Relaxed crystal structures

LiLa2RuO6 (P21/c), relaxed in r2SCAN+U:
{"group": "P2_1/c", "cell": {"a": 5.554, "b": 5.646, "c": 9.607, "beta": 125.24}, "sites": [["Li", "2a", 0, 0, 0], ["La", "4e", 0.2404, 0.0459, 0.7488], ["Ru", "2d", 0.5, 0, 0.5], ["O", "4e", 0.1772, 0.1987, 0.4586], ["O", "4e", 0.2597, 0.7187, 0.4563], ["O", "4e", 0.3386, 0.02, 0.2583]]}
